Relaxed structures from a DFT study of the gas-phase abstraction Ir(acac)(CO)2 + NH2 → Ir(CH3C(O)CHC(CH2)O)(CO)2 + NH3; acac: acetylacetonate

They can include metastable forms and fragments. Learned potentials proposed many of the starting structures.

The reactants' complex (7 C, 9 H, 1 Ir, 1 N and 4 O atoms, doublet), relaxed in ωB97X-D3(BJ):
22
pbc="F F F"
Ir -0.337 1.957 -0.562
C 0.131 -2.106 -1.992
H 0.742 -2.962 -1.677
H 0.39 -1.812 -3.019
H -0.93 -2.402 -1.98
C 0.284 -0.926 -1.072
O -0.168 0.174 -1.536
C 0.864 -1.098 0.196
H 1.228 -2.093 0.45
C 1.005 -0.092 1.159
C 1.677 -0.395 2.473
H 2.562 0.252 2.577
H 0.991 -0.143 3.296
H 1.981 -1.446 2.555
O 0.601 1.117 1.041
C -0.499 3.557 0.352
O -0.593 4.538 0.934
C -1.181 2.695 -2.033
O -1.7 3.136 -2.953
N -2.431 -1.009 0.38
H -2.246 -0.897 1.386
H -2.37 -0.044 0.026
